Relaxed crystal structures

CePt2Sn2 (P4/nmm), relaxed in PBE:
{"group": "P4/nmm", "origin": 2, "cell": {"a": 4.654, "c": 10.563}, "sites": [["Ce", "2c", 0.25, 0.25, 0.2397], ["Pt", "2a", 0.75, 0.25, 0], ["Pt", "2c", 0.25, 0.25, 0.6273], ["Sn", "2b", 0.75, 0.25, 0.5], ["Sn", "2c", 0.25, 0.25, 0.8731]]}

CaPtSn (Pnma), relaxed in PBE:
{"group": "Pnma", "cell": {"a": 7.383, "b": 4.634, "c": 8.029}, "sites": [["Ca", "4c", 0.0196, 0.25, 0.6863], ["Pt", "4c", 0.2885, 0.25, 0.3943], ["Sn", "4c", 0.1669, 0.25, 0.0743]]}

Ca2PtSn (Fm-3m), relaxed in PBE:
{"group": "Fm-3m", "cell": {"a": 7.324}, "sites": [["Sn", "4a", 0, 0, 0], ["Pt", "4b", 0.5, 0.5, 0.5], ["Ca", "8c", 0.25, 0.25, 0.25]]}

Ca2PtSn (F-43m), relaxed in PBE:
{"group": "F-43m", "cell": {"a": 7.091}, "sites": [["Sn", "4a", 0, 0, 0], ["Ca", "4b", 0.5, 0.5, 0.5], ["Pt", "4c", 0.25, 0.25, 0.25], ["Ca", "4d", 0.75, 0.75, 0.75]]}

NaLaPtSn (F-43m), relaxed in PBE:
{"group": "F-43m", "cell": {"a": 7.121}, "sites": [["Sn", "4a", 0, 0, 0], ["La", "4b", 0.5, 0.5, 0.5], ["Pt", "4c", 0.25, 0.25, 0.25], ["Na", "4d", 0.75, 0.75, 0.75]]}

LaPtAuSn (F-43m), relaxed in PBE:
{"group": "F-43m", "cell": {"a": 7.159}, "sites": [["Sn", "4a", 0, 0, 0], ["La", "4b", 0.5, 0.5, 0.5], ["Pt", "4c", 0.25, 0.25, 0.25], ["Au", "4d", 0.75, 0.75, 0.75]]}

BaPtSn3 (I4mm), relaxed in PBE:
{"group": "I4mm", "cell": {"a": 4.968, "c": 11.261}, "sites": [["Ba", "2a", 0, 0, 0], ["Pt", "2a", 0, 0, 0.6517], ["Sn", "2a", 0, 0, 0.415], ["Sn", "4b", 0, 0.5, 0.2508]]}

Lu2PtSn (Fm-3m), relaxed in PBE:
{"group": "Fm-3m", "cell": {"a": 7.142}, "sites": [["Sn", "4a", 0, 0, 0], ["Pt", "4b", 0.5, 0.5, 0.5], ["Lu", "8c", 0.25, 0.25, 0.25]]}

LaMgPtSn (F-43m), relaxed in PBE:
{"group": "F-43m", "cell": {"a": 7.145}, "sites": [["Sn", "4a", 0, 0, 0], ["La", "4b", 0.5, 0.5, 0.5], ["Pt", "4c", 0.25, 0.25, 0.25], ["Mg", "4d", 0.75, 0.75, 0.75]]}

EuMgPtSn (F-43m), relaxed in PBE:
{"group": "F-43m", "cell": {"a": 7.016}, "sites": [["Sn", "4a", 0, 0, 0], ["Eu", "4b", 0.5, 0.5, 0.5], ["Pt", "4c", 0.25, 0.25, 0.25], ["Mg", "4d", 0.75, 0.75, 0.75]]}

LiLaPtSn (P63mc), relaxed in PBE:
{"group": "P6_3mc", "cell": {"a": 4.723, "c": 9.303}, "sites": [["Sn", "2a", 0, 0, 0], ["La", "2b", "1/3", "2/3", 0.2315], ["Pt", "2b", "1/3", "2/3", 0.5612], ["Li", "2b", "1/3", "2/3", 0.9082]]}
